Relaxed structures: P2/c InNbO4(010) on P63mc ZnO(10-10)

2 cells of InNbO4(010) on 3 of ZnO(10-10), with [001] along [0001]; the film is strained by +1.6% and −0.5% in the plane and −0.4% along its normal. The learned potential PET-MAD placed the film on the substrate, for up to three pairs of terminations. DFT then relaxed up to 6 Å on each side of the interface, with the rest of the substrate held and the rest of the film rigid, and the same atoms of each slab alone.

The interface (16 In, 16 Nb, 112 O and 48 Zn atoms), relaxed in r2SCAN+rVV10:
192
Lattice="0 5.2019 0 -9.6961 0 0 0 0 57.6" pbc="T T F"
O -8.083 3.217 6.897
O -4.851 3.217 6.897
O -1.619 3.217 6.897
Zn -8.087 5.027 7.221
Zn -4.855 5.027 7.221
Zn -1.623 5.027 7.221
Zn -6.467 2.608 7.699
Zn -3.235 2.608 7.699
Zn -0.003 2.608 7.699
O -6.471 0.644 7.825
O -3.239 0.644 7.825
O -0.007 0.644 7.825
O -6.465 3.235 9.655
O -3.233 3.235 9.655
O -0.001 3.235 9.655
Zn -6.465 5.194 9.728
Zn -3.233 5.194 9.728
Zn -0.001 5.194 9.728
O -8.081 0.644 10.604
O -4.849 0.644 10.604
O -1.617 0.644 10.604
Zn -8.081 2.624 10.572
Zn -4.849 2.624 10.572
Zn -1.617 2.624 10.572
Zn -8.08 0.002 12.458
Zn -4.848 0.002 12.458
Zn -1.616 0.002 12.458
O -8.08 3.228 12.458
O -4.848 3.228 12.458
O -1.616 3.228 12.458
O -6.464 0.627 13.391
O -3.232 0.627 13.391
O 0 0.627 13.391
Zn -6.464 2.603 13.391
Zn -3.232 2.603 13.391
Zn 0 2.603 13.391
Zn -6.464 0.002 15.257
Zn -3.232 0.002 15.257
Zn 0 0.002 15.257
O -6.464 3.228 15.257
O -3.232 3.228 15.257
O 0 3.228 15.257
O -8.08 0.627 16.19
O -4.848 0.627 16.19
O -1.616 0.627 16.19
Zn -8.08 2.603 16.19
Zn -4.848 2.603 16.19
Zn -1.616 2.603 16.19
Zn -8.08 0.002 18.056
Zn -4.848 0.002 18.056
Zn -1.616 0.002 18.056
O -8.08 3.228 18.056
O -4.848 3.228 18.056
O -1.616 3.228 18.056
O -6.464 0.627 18.989
O -3.232 0.627 18.989
O 0 0.627 18.989
Zn -6.464 2.603 18.989
Zn -3.232 2.603 18.989
Zn 0 2.603 18.989
Zn -6.464 0.002 20.855
Zn -3.232 0.002 20.855
Zn 0 0.002 20.855
O -6.464 3.228 20.855
O -3.232 3.228 20.855
O 0 3.228 20.855
O -8.08 0.627 21.788
O -4.848 0.627 21.788
O -1.616 0.627 21.788
Zn -8.08 2.603 21.788
Zn -4.848 2.603 21.788
Zn -1.616 2.603 21.788
Zn -1.688 0.02 23.64
O -8.034 3.219 23.635
O -1.661 3.252 23.64
Zn -8.022 5.187 23.637
Zn -4.837 0.027 23.697
O -4.84 3.248 23.651
O -0.003 0.638 24.432
Zn -0.005 2.598 24.448
Zn -6.431 2.565 24.576
Zn -3.251 2.666 24.644
O -6.464 0.588 24.667
O -3.23 0.683 24.67
Zn -0.035 5.176 26.229
O -9.656 3.222 26.291
O -6.458 3.152 26.438
O -3.235 3.375 26.491
Zn -3.131 0.156 26.594
Zn -6.513 5.126 26.571
Zn -8.097 2.44 27.18
Zn -1.563 2.743 27.294
O -8.236 0.445 27.391
O -4.88 0.685 27.407
O -1.414 0.798 27.412
Zn -4.831 2.741 27.511
O -1.174 3.774 29.004
O -3.603 2.26 29.146
O -8.494 2.384 29.119
O -5.923 3.797 29.06
In -9.649 0.431 29.162
In -4.792 0.409 29.502
Nb -2.318 3.002 30.273
Nb -7.222 3.134 30.25
O -1.274 1.357 30.604
O -6.173 1.452 30.633
O -8.257 4.785 30.584
O -3.379 4.673 30.668
O -6.149 4.088 31.84
O -3.371 2.057 31.884
O -8.211 2.157 31.872
O -1.297 3.996 31.85
Nb -2.324 0.437 32.27
Nb -7.211 0.509 32.257
In -9.615 3.071 33.119
In -4.774 3.074 33.089
O -1.075 1.243 33.433
O -5.938 1.267 33.433
O -8.45 4.895 33.425
O -3.585 4.864 33.446
O -8.459 2.289 34.814
O -3.611 2.289 34.814
O -5.92 3.854 34.815
O -1.072 3.854 34.815
In -9.613 0.47 35.16
In -4.765 0.47 35.16
Nb -7.191 3.071 35.972
Nb -2.342 3.071 35.972
O -6.144 1.449 36.415
O -1.296 1.449 36.415
O -8.236 4.694 36.42
O -3.388 4.694 36.42
O -8.235 2.094 37.59
O -3.387 2.094 37.59
O -6.146 4.049 37.592
O -1.298 4.049 37.592
Nb -7.191 0.47 38.035
Nb -2.343 0.47 38.035
In -9.614 3.071 38.848
In -4.766 3.071 38.848
O -5.919 1.252 39.191
O -1.071 1.252 39.191
O -8.457 4.889 39.196
O -3.608 4.889 39.196
O -8.459 2.289 40.576
O -3.611 2.289 40.576
O -5.92 3.854 40.578
O -1.072 3.854 40.578
In -9.613 0.47 40.923
In -4.765 0.47 40.923
Nb -7.191 3.071 41.734
Nb -2.342 3.071 41.734
O -6.144 1.449 42.177
O -1.296 1.449 42.177
O -8.236 4.694 42.183
O -3.388 4.694 42.183
O -8.235 2.094 43.353
O -3.387 2.094 43.353
O -6.146 4.049 43.354
O -1.298 4.049 43.354
Nb -7.191 0.47 43.798
Nb -2.343 0.47 43.798
In -9.614 3.071 44.61
In -4.766 3.071 44.61
O -5.919 1.252 44.954
O -1.071 1.252 44.954
O -8.457 4.889 44.958
O -3.608 4.889 44.958
O -8.445 2.275 46.309
O -3.597 2.275 46.309
O -5.932 3.866 46.312
O -1.084 3.866 46.312
In -9.614 0.471 46.694
In -4.766 0.471 46.694
Nb -7.19 3.07 47.452
Nb -2.342 3.07 47.452
O -6.137 1.478 47.935
O -1.289 1.478 47.935
O -8.241 4.669 47.938
O -3.393 4.669 47.938
O -8.251 2.035 49.081
O -3.403 2.035 49.081
O -6.134 4.107 49.085
O -1.286 4.107 49.085
Nb -7.198 0.466 49.642
Nb -2.35 0.466 49.642
In -9.619 3.065 50.164
In -4.771 3.065 50.164
O -6.035 1.465 50.716
O -1.187 1.465 50.716
O -8.359 4.671 50.717
O -3.511 4.671 50.717

The strained slab of P2/c InNbO4(010) alone (16 In, 16 Nb and 64 O atoms), relaxed in r2SCAN+rVV10:
96
Lattice="0 5.2019 0 -9.6961 0 0 0 0 35.84" pbc="T T F"
O -8.352 2.079 7.088
O -3.505 2.079 7.089
O -6.032 4.063 7.088
O -1.184 4.063 7.088
In -9.616 0.47 7.628
In -4.768 0.47 7.628
Nb -7.192 3.071 8.167
Nb -2.344 3.071 8.167
O -6.123 1.509 8.729
O -1.275 1.509 8.729
O -8.258 4.636 8.729
O -3.41 4.636 8.729
O -8.242 2.068 9.864
O -3.394 2.068 9.864
O -6.137 4.078 9.863
O -1.289 4.078 9.863
Nb -7.189 0.471 10.344
Nb -2.341 0.471 10.344
In -9.614 3.073 11.111
In -4.766 3.073 11.111
O -5.937 1.268 11.492
O -1.089 1.268 11.492
O -8.441 4.877 11.494
O -3.593 4.877 11.494
O -8.458 2.291 12.848
O -3.61 2.291 12.848
O -5.92 3.855 12.85
O -1.071 3.855 12.85
In -9.612 0.471 13.195
In -4.764 0.471 13.195
Nb -7.19 3.072 14.006
Nb -2.342 3.072 14.006
O -6.144 1.451 14.449
O -1.295 1.451 14.449
O -8.236 4.695 14.455
O -3.388 4.695 14.455
O -8.235 2.095 15.625
O -3.387 2.095 15.625
O -6.145 4.05 15.626
O -1.297 4.05 15.626
Nb -7.19 0.472 16.07
Nb -2.342 0.472 16.07
In -9.614 3.073 16.882
In -4.766 3.073 16.882
O -5.919 1.254 17.226
O -1.071 1.254 17.226
O -8.456 4.89 17.23
O -3.608 4.89 17.23
O -8.458 2.291 18.611
O -3.61 2.291 18.611
O -5.92 3.855 18.612
O -1.071 3.855 18.612
In -9.612 0.471 18.958
In -4.764 0.471 18.958
Nb -7.19 3.072 19.769
Nb -2.342 3.072 19.769
O -6.144 1.451 20.212
O -1.295 1.451 20.212
O -8.236 4.695 20.217
O -3.388 4.695 20.217
O -8.235 2.095 21.387
O -3.387 2.095 21.387
O -6.145 4.05 21.389
O -1.297 4.05 21.389
Nb -7.19 0.472 21.832
Nb -2.342 0.472 21.832
In -9.614 3.073 22.645
In -4.766 3.073 22.645
O -5.919 1.254 22.989
O -1.071 1.254 22.989
O -8.456 4.89 22.993
O -3.608 4.89 22.993
O -8.444 2.276 24.343
O -3.596 2.276 24.343
O -5.932 3.868 24.346
O -1.084 3.868 24.346
In -9.613 0.472 24.729
In -4.765 0.472 24.729
Nb -7.189 3.072 25.486
Nb -2.341 3.072 25.486
O -6.136 1.48 25.97
O -1.288 1.48 25.97
O -8.241 4.67 25.973
O -3.393 4.67 25.973
O -8.25 2.036 27.116
O -3.402 2.036 27.116
O -6.134 4.109 27.119
O -1.286 4.109 27.119
Nb -7.198 0.468 27.676
Nb -2.35 0.468 27.676
In -9.618 3.067 28.198
In -4.77 3.067 28.198
O -6.035 1.466 28.75
O -1.187 1.466 28.75
O -8.358 4.673 28.752
O -3.51 4.673 28.752
